Relaxed point defects in Mo2NaYO8 (I-4)

Each is one defect in a periodic cell, named by the atoms that it adds and removes. Nearby atoms may have rearranged, and its site needn't be the most stable one. Unless it was free, the lattice is the bulk crystal's, which may come from another functional.

Y in place of one O atom (Mo10Na5O39Y6, charge +4, atomic moments summing to 0.9 μB), loosely relaxed in r2SCAN:
60
Lattice="-7.7755 -2.5918 5.6246 -7.7755 -2.5918 -5.6246 2.5918 -7.7755 5.6246" pbc="T T T"
O -6.463 -3.838 -3.848
Mo -7.673 -5.019 -3.007
Y -4.946 -2.615 -2.359
O -6.83 -6.194 -2.024
O -8.591 -3.93 -1.981
O -9.597 -6.472 -1.036
O -4.432 -6.441 -0.948
O -11.131 -3.973 -0.882
O -5.949 -9.005 -0.815
O -5.862 -3.928 -0.827
Na -7.792 -7.737 0.021
Mo -10.265 -5.229 0.023
Na -7.712 -2.579 0.014
Mo -5.183 -5.256 0.124
Y -13.434 -5.078 0.092
Na -2.686 -2.89 0.213
O -1.585 -0.836 0.866
O -6.503 -6.051 0.99
O -11.617 -5.982 1.004
O -9.092 -4.347 0.993
O -9.06 -9.538 1.064
O -3.949 -4.548 1.229
O -3.93 -7.146 1.82
O -9.128 -6.863 1.819
O -6.464 -3.486 1.843
O -1.123 -3.424 1.813
O -11.599 -8.616 1.927
O -6.326 -8.753 1.99
O -3.828 -1.81 1.958
Y -7.702 -5.277 2.742
Mo -5.26 -2.509 2.693
Mo -10.298 -7.789 2.795
Y -7.745 -10.353 2.869
Mo -5.126 -7.851 2.908
Y -2.484 -5.255 2.869
O -9.739 -3.802 3.526
O -0.801 -6.605 3.647
O -9.418 -9.015 3.718
O -5.949 -6.474 3.725
O -11.212 -11.665 3.82
O -4.193 -9.093 3.8
O -11.067 -6.592 3.854
O -4.673 -3.627 3.971
O -3.278 -6.596 4.633
O -8.463 -6.513 4.646
O -6.897 -8.939 4.671
O -7.296 -3.731 4.662
O -1.666 -9.069 4.886
Mo 1.492 -8.124 4.893
Na -10.317 -9.872 5.551
Na -4.968 -5.474 5.603
Mo -2.512 -7.777 5.729
Mo -7.651 -7.695 5.658
O -6.427 -6.862 6.635
O -8.873 -8.618 6.707
O -3.689 -8.6 6.818
O -9.433 -11.32 7.356
O -6.418 -9.453 7.49
Mo -7.999 -10.223 7.876
Y -5.183 -7.717 8.461

Y in place of one O atom (Mo10Na5O39Y6, charge -2, atomic moments summing to 0.9 μB), loosely relaxed in r2SCAN:
60
Lattice="-7.7755 -2.5918 5.6246 -7.7755 -2.5918 -5.6246 2.5918 -7.7755 5.6246" pbc="T T T"
O -8.884 -3.565 -4.129
O -6.386 -4.22 -3.673
Mo -7.788 -5.058 -2.865
Y -5.053 -2.653 -2.698
O -6.895 -6.358 -2.047
O -8.629 -4.118 -1.589
O -4.383 -6.342 -1.012
O -5.937 -3.89 -0.954
O -5.962 -8.843 -0.879
O -9.609 -6.636 -0.937
O -11.148 -4.02 -0.865
Y -13.116 -5.193 -0.493
Na -7.825 -7.77 -0.018
Mo -5.208 -5.167 0.03
Mo -10.094 -5.261 0.108
Na -7.81 -2.604 0.052
Na -2.429 -2.522 0.114
Mo -5.518 -9.969 0.414
O -6.496 -5.99 0.889
O -9.123 -9.544 1.006
O -11.604 -5.972 1.061
O -4.033 -4.261 1.061
O -9.165 -4.224 1.26
O -6.612 -8.826 1.842
O -9.139 -6.794 1.816
O -3.894 -6.84 1.772
O -6.644 -3.495 1.836
O -3.741 -1.667 1.818
O -11.617 -8.647 1.876
O -1.233 -3.503 1.944
Mo -5.171 -2.618 2.397
Mo -5.13 -7.918 2.565
Mo -10.351 -7.731 2.732
Y -2.664 -5.141 2.848
Y -7.799 -10.506 2.948
Y -7.741 -5.009 3.004
O -4.31 -9.165 3.522
O -6.104 -6.648 3.456
O -4.463 -4.012 3.629
O -9.459 -8.932 3.685
O -0.879 -6.574 3.711
O -11.128 -6.526 3.779
O -9.673 -3.831 3.789
O -3.371 -6.635 4.614
O -7.006 -9.105 4.699
O -1.8 -9.083 4.673
O -8.472 -6.493 4.683
O -7.249 -3.621 4.842
Na -5.118 -5.546 5.536
Na -10.348 -9.985 5.58
Mo -7.728 -7.788 5.641
Mo -2.541 -7.81 5.648
O -3.791 -8.648 6.603
O -9.006 -8.522 6.642
O -6.419 -7.037 6.566
O -9.212 -11.193 7.516
O -6.524 -9.463 7.587
Mo -7.832 -10.403 8.373
Y -5.142 -7.813 8.486
O -3.363 -8.957 9.166

Y in place of one Na atom (Mo10Na4O40Y6, charge +2), relaxed in r2SCAN:
60
Lattice="-7.7755 -2.5918 5.6246 -7.7755 -2.5918 -5.6246 2.5918 -7.7755 5.6246" pbc="T T T"
O -6.506 -4.359 -3.717
Mo -7.78 -5.164 -2.796
Y -5.165 -2.589 -2.845
O -6.941 -6.415 -1.873
O -8.589 -3.846 -1.846
O -9.629 -6.431 -1.016
O -4.421 -6.431 -1.003
O -11.123 -3.964 -1.009
O -6.004 -3.844 -0.936
Na -7.77 -7.78 0.001
Mo -10.365 -5.193 0.002
Mo -5.177 -5.18 -0.009
Y -7.777 -2.592 -0.004
Na -2.588 -2.586 -0.008
O -9.029 -4.365 0.929
O -3.928 -9.619 1.006
O -11.617 -5.951 0.995
O -6.406 -5.938 1.002
O -3.938 -4.444 1.008
O -1.261 -0.75 1.003
O -6.521 -3.403 1.836
O -11.599 -8.665 1.879
O -6.458 -8.602 1.908
O -3.909 -6.982 1.92
O -9.14 -6.887 1.878
O -1.279 -3.387 1.921
O -3.955 -1.755 1.866
Y -7.8 -10.372 2.78
Mo -10.37 -7.776 2.808
Mo -5.184 -7.797 2.827
Y -7.773 -5.206 2.836
Y -2.595 -5.184 2.808
Mo -5.205 -2.595 2.79
O -9.48 -9.005 3.736
O -11.257 -6.545 3.737
O -0.797 -6.501 3.694
O -9.543 -3.863 3.709
O -4.39 -3.87 3.696
O -4.375 -9.112 3.78
O -6.022 -6.546 3.752
O -1.841 -8.999 4.615
O -8.542 -6.528 4.621
O -3.332 -6.528 4.608
O 1.841 -6.516 4.612
O -7.027 -3.849 4.61
O -6.961 -9.117 4.689
Na -10.376 -10.373 5.618
Mo -7.786 -7.78 5.614
Mo -2.598 -7.768 5.626
Na -5.192 -5.179 5.625
Mo -7.777 -2.592 5.62
O -3.935 -8.592 6.552
O -9.025 -8.517 6.632
O -6.557 -7.022 6.626
O -1.346 -7.012 6.619
O -9.007 -11.208 7.488
O -6.439 -9.556 7.461
Mo -7.757 -10.366 8.411
Y -5.19 -7.753 8.461
O -3.419 -9.096 9.334

Y in place of one Na atom (Mo10Na4O40Y6, charge +1, atomic moments summing to 0.9 μB), relaxed in r2SCAN:
60
Lattice="-7.7755 -2.5918 5.6246 -7.7755 -2.5918 -5.6246 2.5918 -7.7755 5.6246" pbc="T T T"
O -6.492 -4.342 -3.705
Mo -7.777 -5.165 -2.796
Y -5.169 -2.582 -2.842
O -6.921 -6.424 -1.879
O -8.596 -3.834 -1.853
O -9.621 -6.432 -1.007
O -4.407 -6.441 -1
O -11.135 -3.964 -1.007
O -6.009 -3.846 -0.929
Na -7.767 -7.782 -0.002
Mo -10.372 -5.194 0.005
Mo -5.175 -5.187 -0.012
Y -7.776 -2.592 -0.004
Na -2.587 -2.584 -0.004
O -9.031 -4.361 0.921
O -3.932 -9.606 1
O -11.627 -5.964 0.992
O -6.406 -5.951 0.999
O -3.938 -4.436 1
O -1.258 -0.763 0.998
O -6.535 -3.41 1.844
O -11.599 -8.677 1.885
O -6.473 -8.619 1.92
O -3.898 -6.969 1.935
O -9.141 -6.875 1.884
O -1.289 -3.401 1.935
O -3.945 -1.737 1.872
Y -7.795 -10.376 2.782
Mo -10.37 -7.776 2.808
Mo -5.187 -7.796 2.829
Y -7.768 -5.201 2.834
Y -2.594 -5.185 2.808
Mo -5.205 -2.592 2.788
O -9.468 -9.004 3.731
O -11.269 -6.546 3.732
O -6.041 -6.536 3.745
O -0.809 -6.489 3.68
O -9.526 -3.878 3.696
O -4.377 -3.88 3.682
O -4.367 -9.125 3.772
O -1.827 -8.998 4.618
O -8.556 -6.519 4.624
O -3.341 -6.527 4.617
O 1.828 -6.52 4.617
O -7.014 -3.847 4.616
O -6.955 -9.115 4.695
Na -10.376 -10.377 5.621
Mo -7.787 -7.773 5.611
Mo -2.591 -7.766 5.628
Na -5.195 -5.177 5.622
Mo -7.778 -2.592 5.619
O -3.933 -8.597 6.545
O -9.026 -8.524 6.622
O -6.557 -7.01 6.624
O -1.337 -6.997 6.616
O -9.017 -11.226 7.494
O -6.427 -9.549 7.468
Mo -7.758 -10.37 8.412
Y -5.195 -7.759 8.458
O -3.435 -9.081 9.321

Y in place of one Mo atom (Mo9Na5O40Y6, charge -3), relaxed in r2SCAN:
60
Lattice="-7.7755 -2.5918 5.6246 -7.7755 -2.5918 -5.6246 2.5918 -7.7755 5.6246" pbc="T T T"
Mo -7.928 -4.974 -3.043
Y -5.159 -2.47 -2.825
O -6.943 -6.216 -2.198
O -8.632 -3.956 -1.766
O -4.469 -6.4 -1.063
O -5.915 -3.827 -1.053
O -9.579 -6.46 -0.911
O -11.109 -3.896 -0.857
Na -7.791 -7.769 -0.061
Mo -5.191 -5.11 -0.069
Mo -10.296 -5.177 0.065
Na -2.598 -2.606 0.058
O -6.472 -5.923 0.854
O -3.908 -4.395 0.908
O -11.587 -5.898 1.06
O -9.014 -4.452 1.051
O -3.845 -9.244 1.324
O -1.342 -1.122 1.324
O -6.406 -8.82 1.723
O -14.333 -6.73 1.72
O -6.41 -3.446 1.762
O -11.651 -8.566 1.874
O -9.087 -6.983 1.873
O -3.855 -6.8 1.895
O -1.33 -3.568 1.893
O -4.15 -1.758 2.193
Mo -5.036 -7.983 2.582
Y -7.803 -10.487 2.8
Mo -10.369 -7.775 2.81
Y -7.656 -5.208 2.821
Y -2.593 -5.182 2.811
Mo -5.394 -2.741 3.04
O -6.016 -6.738 3.428
O -9.576 -9.055 3.747
O -11.159 -6.493 3.748
O -0.975 -6.444 3.727
O -4.208 -3.92 3.727
O -11.412 -11.737 3.899
O -4.329 -8.999 3.859
O -9.322 -3.812 3.901
O 1.469 -6.432 4.298
O -6.654 -3.931 4.296
O -7.047 -9.13 4.572
O -8.492 -6.556 4.561
O -3.379 -6.497 4.715
O -1.852 -9.061 4.768
Na -5.185 -10.367 5.624
Mo -7.772 -7.846 5.555
Na -5.171 -5.188 5.563
Na -10.366 -10.353 5.682
Mo -2.665 -7.781 5.692
O -9.055 -8.564 6.532
O -6.491 -7.035 6.48
O -3.949 -8.505 6.675
O -1.376 -7.058 6.686
O -6.551 -9.512 7.389
O -8.812 -11.2 7.82
Y -5.305 -7.748 8.447
Mo -7.568 -10.218 8.667
Y -5.184 -10.367 11.246

Y in place of one Mo atom (Mo9Na5O40Y6, charge -2, atomic moments summing to 0.9 μB), loosely relaxed in r2SCAN:
60
Lattice="-7.7755 -2.5918 5.6246 -7.7755 -2.5918 -5.6246 2.5918 -7.7755 5.6246" pbc="T T T"
O -6.582 -4.085 -3.892
Mo -7.93 -4.965 -3.024
Y -5.133 -2.487 -2.796
O -6.932 -6.202 -2.202
O -8.646 -3.945 -1.763
O -4.465 -6.407 -1.065
O -5.916 -3.839 -1.045
O -9.597 -6.451 -0.929
O -11.134 -3.896 -0.858
Mo -5.194 -5.126 -0.065
Na -7.816 -7.773 -0.032
Na -2.595 -2.631 0.029
Mo -10.312 -5.174 0.061
O -6.472 -5.949 0.854
O -3.917 -4.414 0.926
O -9.026 -4.452 1.043
O -11.593 -5.902 1.062
O -3.829 -9.235 1.321
O -1.357 -1.131 1.321
O -6.381 -8.87 1.734
O -6.422 -3.461 1.76
O -11.651 -8.563 1.872
O -9.086 -6.987 1.872
O -3.847 -6.829 1.896
O -1.338 -3.539 1.895
O -4.164 -1.748 2.197
Mo -5.034 -7.991 2.603
Y -7.829 -10.471 2.827
Mo -10.369 -7.775 2.811
Y -7.673 -5.235 2.794
Y -2.593 -5.183 2.811
Mo -5.402 -2.744 3.02
O -6.027 -6.751 3.425
O -9.58 -9.057 3.749
O -11.156 -6.492 3.749
O -0.947 -6.436 3.725
O -4.237 -3.928 3.726
O -4.315 -9.011 3.862
O -9.271 -3.786 3.889
O 1.46 -6.418 4.3
O -6.644 -3.946 4.3
O -7.046 -9.117 4.579
O -8.496 -6.549 4.559
O -3.361 -6.505 4.696
O -1.826 -9.061 4.767
Na -5.185 -10.367 5.624
Mo -7.769 -7.831 5.559
Y 2.59 -7.774 5.623
Na -5.144 -5.184 5.594
Na -10.368 -10.327 5.652
Mo -2.649 -7.783 5.688
O -9.046 -8.545 6.55
O -6.491 -7.009 6.48
O -3.937 -8.505 6.667
O -1.369 -7.055 6.688
O -6.539 -9.498 7.385
O -8.799 -11.21 7.823
Y -5.29 -7.722 8.419
Mo -7.559 -10.215 8.644
O -3.689 -9.171 9.512

Mo in place of one O atom (Mo11Na5O39Y5, charge +2), loosely relaxed in r2SCAN:
60
Lattice="-7.7755 -2.5918 5.6246 -7.7755 -2.5918 -5.6246 2.5918 -7.7755 5.6246" pbc="T T T"
O -6.534 -4.052 -3.715
Mo -7.851 -5.026 -2.893
Y -5.114 -2.588 -2.678
O -6.93 -6.294 -2.047
O -8.75 -4.027 -1.723
O -4.438 -6.364 -0.953
O -9.653 -6.488 -0.9
O -11.321 -4.094 -0.861
O -6.003 -3.881 -0.94
Mo -13.206 -5.246 -0.595
Na -7.769 -7.759 -0.037
Mo -5.256 -5.144 0.036
Na -2.49 -2.56 0.045
Mo -10.279 -5.227 0.12
Mo -5.238 -10.198 0.271
O -11.899 -5.895 0.867
O -9.052 -9.52 1.049
O -6.482 -6.004 0.997
O -9.047 -4.365 1.001
O -4.095 -4.29 1.13
O -1.15 -0.963 1.29
O -6.257 -8.813 1.7
O -9.346 -6.75 1.786
O -6.616 -3.447 1.849
O -11.683 -8.578 1.943
O -3.842 -6.905 1.874
O -1.292 -3.467 1.934
O -3.8 -1.707 1.884
Mo -5.157 -2.688 2.522
Mo -5.119 -7.811 2.704
Y -7.773 -10.418 2.827
Mo -10.406 -7.755 2.837
Y -2.556 -5.183 2.833
Y -7.768 -5.167 2.851
O -4.29 -9.045 3.648
O -6.037 -6.631 3.639
O -9.5 -8.988 3.723
O -4.477 -4 3.705
O -11.224 -6.512 3.8
O -0.804 -6.516 3.765
O -9.478 -3.859 3.758
O -7.027 -9.092 4.616
O -8.509 -6.533 4.585
O -1.749 -9.02 4.676
O -3.301 -6.557 4.664
O 1.934 -6.479 4.703
O -6.962 -3.786 4.732
Na -5.209 -10.315 5.627
Na -10.337 -10.058 5.639
Mo -7.763 -7.799 5.593
Na -5.12 -5.549 5.605
Mo -2.496 -7.764 5.679
O -9.015 -8.514 6.631
O -6.489 -7.049 6.569
O -3.741 -8.553 6.686
O -8.979 -11.264 7.53
O -6.487 -9.518 7.567
Mo -7.743 -10.379 8.472
Y -5.209 -7.755 8.45
O -3.382 -9.103 9.293

Mo in place of one O atom (Mo11Na5O39Y5, charge +4), loosely relaxed in r2SCAN:
60
Lattice="-7.7755 -2.5918 5.6246 -7.7755 -2.5918 -5.6246 2.5918 -7.7755 5.6246" pbc="T T T"
O -6.655 -4.042 -3.669
Mo -7.825 -5.067 -2.769
Y -5.106 -2.648 -2.555
O -6.93 -6.329 -1.903
O -8.806 -3.978 -1.743
O -4.427 -6.417 -0.961
O -9.738 -6.406 -0.898
O -6.021 -3.929 -0.938
O -11.403 -4.066 -0.788
Mo -13.167 -5.26 -0.604
Na -7.832 -7.682 -0.058
Mo -5.255 -5.206 0.03
Na -2.553 -2.71 0.072
Mo -10.273 -5.18 0.195
O -12.003 -5.857 0.865
O -9.044 -9.479 1.034
O -6.455 -6.068 1.013
O -8.953 -4.369 0.969
O -4.076 -4.389 1.111
O -1.408 -0.881 1.09
O -5.945 -8.922 1.627
O -9.438 -6.668 1.747
O -6.605 -3.447 1.819
O -11.711 -8.558 1.937
O -3.717 -7.057 1.891
O -3.786 -1.722 1.899
O -1.254 -3.414 1.963
Mo -5.24 -2.546 2.502
Mo -5.025 -7.871 2.75
Mo -10.423 -7.746 2.812
Y -7.673 -5.226 2.806
Y -2.601 -5.15 2.793
Y -7.798 -10.393 2.871
O -5.998 -6.666 3.612
O -9.481 -8.966 3.669
O -0.867 -6.452 3.666
O -4.556 -3.92 3.686
O -4.201 -9.068 3.763
O -11.22 -6.544 3.842
O -9.204 -3.685 3.999
O -7.016 -9.067 4.596
O -8.477 -6.489 4.563
O 1.694 -6.407 4.637
O -1.604 -8.95 4.653
O -3.293 -6.561 4.686
O -6.855 -3.833 4.701
Mo 2.167 -7.846 5.518
Na -5.207 -10.309 5.608
Na -10.3 -9.961 5.555
Mo -7.75 -7.766 5.572
Na -5.138 -5.576 5.575
Mo -2.461 -7.76 5.676
O -9.031 -8.449 6.582
O -6.487 -7.051 6.597
O -3.642 -8.613 6.74
O -8.765 -11.41 7.619
O -6.525 -9.55 7.585
Y -5.24 -7.709 8.444
Mo -7.711 -10.353 8.577
O -3.474 -9.074 9.356

Mo in place of one O atom (Mo11Na5O39Y5, charge +6), loosely relaxed in r2SCAN:
60
Lattice="-7.7755 -2.5918 5.6246 -7.7755 -2.5918 -5.6246 2.5918 -7.7755 5.6246" pbc="T T T"
O -6.86 -3.656 -3.873
Mo -7.951 -4.943 -2.973
Y -5.15 -2.589 -2.522
O -6.924 -6.121 -2.151
O -8.852 -3.969 -1.831
O -6.065 -3.913 -0.964
O -4.502 -6.419 -0.934
O -5.744 -9.102 -0.807
O -9.753 -6.436 -0.834
Mo -12.999 -5.359 -0.559
O -11.343 -4.14 -0.629
Na -7.73 -7.731 -0.051
Mo -5.295 -5.16 0.02
Na -2.528 -2.718 -0.01
Mo -0.242 -0.248 0.005
Mo -10.159 -5.224 0.327
O -12.119 -5.954 0.914
O -8.778 -4.384 0.873
O -9.058 -9.391 1.015
O -6.491 -6.02 0.988
O -1.453 -0.969 1.11
O -4.175 -4.258 1.192
O -6.598 -3.385 1.619
O -3.86 -1.634 1.562
O -6.111 -8.903 1.798
O -3.775 -7.079 1.888
O -9.536 -6.545 1.854
O -1.371 -3.44 1.93
O -11.755 -8.546 1.981
O -11.182 -3.825 2.036
Mo -5.2 -2.552 2.22
Y -7.792 -10.284 2.797
Mo -5.073 -7.856 2.813
Y -2.541 -5.217 2.788
Mo -10.497 -7.729 2.882
Y -7.664 -5.236 2.857
O -4.568 -3.763 3.599
O -9.545 -8.971 3.682
O -5.986 -6.59 3.65
O -0.765 -6.461 3.69
O -4.221 -9.017 3.843
O -11.322 -6.585 3.945
O -9.143 -3.712 4.082
O -7.049 -9.061 4.574
O -1.598 -8.862 4.587
O -8.526 -6.525 4.553
O -3.274 -6.544 4.718
O -6.762 -3.954 4.714
Na -5.288 -10.262 5.532
Na -10.355 -10.016 5.554
Mo -7.806 -7.801 5.573
Na -5.162 -5.673 5.625
Mo -2.441 -7.737 5.693
O -9.052 -8.53 6.6
O -6.535 -7.115 6.602
O -3.622 -8.616 6.829
O -6.447 -9.631 7.686
Y -5.293 -7.701 8.455
Mo -7.66 -10.427 8.644
O -3.204 -9.271 9.351

Mo in place of one O atom (Mo11Na5O39Y5, charge +3, atomic moments summing to 0.8 μB), loosely relaxed in r2SCAN:
60
Lattice="-7.7755 -2.5918 5.6246 -7.7755 -2.5918 -5.6246 2.5918 -7.7755 5.6246" pbc="T T T"
O -6.556 -4.141 -3.671
Mo -7.796 -5.08 -2.787
Y -5.103 -2.634 -2.624
O -6.919 -6.333 -1.889
O -8.727 -3.944 -1.775
O -4.401 -6.391 -0.966
O -9.688 -6.404 -0.909
O -6 -3.905 -0.942
O -11.328 -4.033 -0.819
Mo -13.252 -5.257 -0.612
Na -7.835 -7.667 -0.039
Mo -5.244 -5.185 0.02
Na -2.556 -2.677 0.066
Mo -10.317 -5.189 0.162
O -11.947 -5.889 0.868
O -9.041 -9.501 1.05
O -6.446 -6.04 1.006
O -9.025 -4.39 1.02
O -4.085 -4.329 1.104
O -1.355 -0.868 1.146
O -6.001 -8.849 1.584
O -9.346 -6.76 1.784
O -11.675 -8.585 1.934
O -3.75 -6.976 1.889
O -6.618 -3.474 1.851
O -1.243 -3.418 1.948
O -3.804 -1.699 1.901
Mo -5.194 -2.642 2.511
Mo -5.048 -7.843 2.715
Mo -10.399 -7.77 2.831
Y -7.705 -5.234 2.815
Y -2.599 -5.124 2.817
Y -7.809 -10.421 2.895
O -6.022 -6.667 3.617
O -4.225 -9.072 3.686
O -9.489 -8.996 3.717
O -0.875 -6.433 3.676
O -4.451 -3.948 3.69
O -11.208 -6.52 3.804
O -9.239 -3.671 3.995
O -7.013 -9.066 4.606
O -8.497 -6.501 4.577
O 1.663 -6.359 4.597
O -1.637 -8.96 4.651
O -3.295 -6.568 4.692
O -6.911 -3.856 4.755
Mo 2.119 -7.794 5.512
Na -5.207 -10.33 5.615
Na -10.306 -10.04 5.611
Mo -7.757 -7.774 5.584
Na -5.13 -5.556 5.61
Mo -2.474 -7.769 5.69
O -9.036 -8.464 6.587
O -6.493 -7.049 6.604
O -3.689 -8.61 6.706
O -8.827 -11.35 7.63
O -6.543 -9.54 7.563
Y -5.222 -7.723 8.439
Mo -7.729 -10.329 8.57
O -3.483 -9.118 9.315

Mo in place of one O atom (Mo11Na5O39Y5, charge +1, atomic moments summing to 0.8 μB), loosely relaxed in r2SCAN:
60
Lattice="-7.7755 -2.5918 5.6246 -7.7755 -2.5918 -5.6246 2.5918 -7.7755 5.6246" pbc="T T T"
O -6.547 -4.092 -3.726
Mo -7.846 -5.046 -2.875
Y -5.119 -2.607 -2.712
O -6.929 -6.311 -2.027
O -8.701 -4.003 -1.721
O -4.441 -6.364 -0.961
O -5.987 -3.884 -0.956
O -9.613 -6.499 -0.887
O -11.249 -4.037 -0.925
Mo -13.055 -5.168 -0.632
Na -7.76 -7.785 -0.013
Mo -5.263 -5.154 0.036
Na -2.508 -2.564 0.049
Mo -10.311 -5.249 0.117
Mo -5.236 -10.264 0.225
O -11.856 -6.006 0.925
O -9.072 -9.54 1.043
O -6.499 -6.005 0.994
O -9.165 -4.331 1.111
O -4.069 -4.32 1.095
O -1.165 -0.949 1.293
O -6.3 -8.77 1.754
O -9.26 -6.81 1.816
O -6.603 -3.493 1.829
O -3.812 -1.692 1.837
O -11.658 -8.632 1.937
O -3.883 -6.922 1.867
O -1.308 -3.464 1.95
Mo -5.163 -2.663 2.499
Mo -5.151 -7.799 2.741
Y -7.785 -10.427 2.844
Mo -10.392 -7.767 2.82
Y -2.571 -5.178 2.843
Y -7.771 -5.135 2.871
O -4.3 -9.054 3.647
O -9.494 -8.981 3.743
O -6.039 -6.592 3.681
O -0.798 -6.532 3.744
O -4.372 -3.953 3.666
O -11.205 -6.508 3.769
O -9.505 -3.836 3.784
O -7.011 -9.064 4.615
O -8.509 -6.504 4.623
O -1.769 -9.03 4.66
O -3.315 -6.56 4.656
O 1.944 -6.442 4.74
O -6.923 -3.747 4.708
Na -5.229 -10.344 5.637
Na -10.36 -10.052 5.641
Mo -7.76 -7.785 5.604
Na -5.15 -5.458 5.637
Mo -2.517 -7.781 5.668
O -3.771 -8.589 6.643
O -9.015 -8.514 6.633
O -6.494 -7.033 6.587
O -9.056 -11.249 7.534
O -6.496 -9.51 7.557
Mo -7.762 -10.397 8.437
Y -5.199 -7.784 8.464
O -3.407 -9.077 9.223

Mo in place of one O atom (Mo11Na5O39Y5, charge +5, atomic moments summing to 0.8 μB), loosely relaxed in r2SCAN:
60
Lattice="-7.7755 -2.5918 5.6246 -7.7755 -2.5918 -5.6246 2.5918 -7.7755 5.6246" pbc="T T T"
O -6.907 -3.774 -3.808
Mo -7.874 -5.004 -2.816
Y -5.11 -2.615 -2.568
O -6.931 -6.247 -1.983
O -8.843 -3.964 -1.759
O -4.478 -6.444 -0.99
O -6.024 -3.927 -0.999
O -9.737 -6.384 -0.903
Mo -13.026 -5.242 -0.688
O -11.374 -4.045 -0.741
Na -7.84 -7.695 -0.087
Mo -5.289 -5.224 0.002
Na -2.588 -2.775 0.026
Mo -10.214 -5.194 0.248
O -11.989 -5.911 0.83
O -8.858 -4.382 0.944
O -6.46 -6.125 1
O -4.026 -4.523 1.038
O -1.664 -0.878 0.998
O -9.095 -9.466 1.053
O -5.904 -9.06 1.709
O -9.454 -6.63 1.742
O -6.545 -3.519 1.782
O -11.737 -8.576 1.924
O -3.684 -7.16 1.931
O -3.785 -1.748 1.883
O -1.297 -3.367 1.96
Mo -5.301 -2.434 2.432
Mo -5.014 -7.907 2.798
Mo -10.449 -7.749 2.781
Y -7.65 -5.239 2.802
Y -2.587 -5.18 2.775
Y -7.849 -10.368 2.91
O -5.966 -6.654 3.609
O -4.523 -3.848 3.618
O -9.497 -8.933 3.676
O -0.836 -6.49 3.683
O -11.244 -11.623 3.761
O -11.242 -6.553 3.803
O -4.187 -9.042 3.865
O -9.163 -3.694 4.051
O -7.003 -9.049 4.585
O -1.599 -8.939 4.65
O -8.458 -6.471 4.572
O -3.292 -6.544 4.685
O 1.781 -6.471 4.762
O -6.802 -3.741 4.812
Na -10.347 -9.908 5.546
Na -5.203 -10.306 5.611
Mo -7.747 -7.759 5.573
Na -5.141 -5.567 5.583
Mo 2.171 -7.881 5.709
Mo -2.473 -7.754 5.663
O -9.019 -8.444 6.592
O -6.494 -7.039 6.603
O -3.635 -8.644 6.758
O -8.649 -11.52 7.638
O -6.478 -9.576 7.645
Y -5.269 -7.701 8.458
Mo -7.664 -10.401 8.621

Mo in place of one O atom (Mo11Na5O39Y5, charge +7, atomic moments summing to 0.9 μB), loosely relaxed in r2SCAN:
60
Lattice="-7.7755 -2.5918 5.6246 -7.7755 -2.5918 -5.6246 2.5918 -7.7755 5.6246" pbc="T T T"
O -6.963 -3.652 -3.864
Mo -7.914 -4.992 -2.885
Y -5.145 -2.572 -2.541
O -6.952 -6.202 -2.027
O -8.872 -3.956 -1.853
O -6.106 -3.931 -1.026
O -4.5 -6.41 -0.929
O -5.668 -9.108 -0.764
O -9.76 -6.421 -0.822
Mo -12.845 -5.375 -0.672
O -11.307 -4.141 -0.624
Na -7.72 -7.738 -0.057
Mo -5.331 -5.161 -0.004
Na -2.543 -2.769 -0.039
Mo -0.31 -0.239 0.117
Mo -10.109 -5.239 0.39
O -8.713 -4.397 0.836
O -12.178 -5.962 0.9
O -9.096 -9.366 1.047
O -6.483 -6.034 1.006
O -1.653 -0.888 0.978
O -4.211 -4.218 1.145
O -3.884 -1.608 1.477
O -6.628 -3.405 1.603
O -6.049 -9.001 1.786
O -3.769 -7.088 1.905
O -9.549 -6.523 1.873
O -1.342 -3.395 1.939
O -11.769 -8.578 1.987
O -11.124 -3.88 2.023
Mo -5.219 -2.539 2.124
Y -7.836 -10.271 2.843
Mo -5.07 -7.869 2.809
Y -2.523 -5.231 2.789
Mo -10.517 -7.746 2.879
Y -7.642 -5.221 2.898
O -4.509 -3.788 3.536
O -5.981 -6.6 3.648
O -9.556 -8.952 3.715
O -0.746 -6.458 3.679
O -4.206 -8.994 3.855
O -11.341 -6.589 3.919
O -9.115 -3.689 4.096
O -1.58 -8.825 4.541
O -7.041 -9.033 4.572
O -8.505 -6.494 4.587
O -3.264 -6.531 4.727
O -6.738 -3.855 4.822
Na -5.286 -10.237 5.521
Na -10.376 -10.008 5.572
Mo -7.8 -7.786 5.591
Na -5.177 -5.679 5.648
Mo -2.432 -7.734 5.684
O -9.061 -8.513 6.6
O -6.549 -7.102 6.651
O -3.634 -8.657 6.787
O -6.441 -9.65 7.692
Y -5.292 -7.732 8.472
Mo -7.652 -10.443 8.651
O -3.165 -9.283 9.299
